Relaxed crystal structures

SrAu2GeSe4 (I222), relaxed in r2SCAN:
{"group": "I222", "cell": {"a": 6.674, "b": 7.806, "c": 8.405}, "sites": [["Sr", "2a", 0, 0, 0], ["Au", "4h", 0.5, 0.3098, 0], ["Ge", "2d", 0, 0.5, 0], ["Se", "8k", 0.2007, 0.321, 0.1671]]}
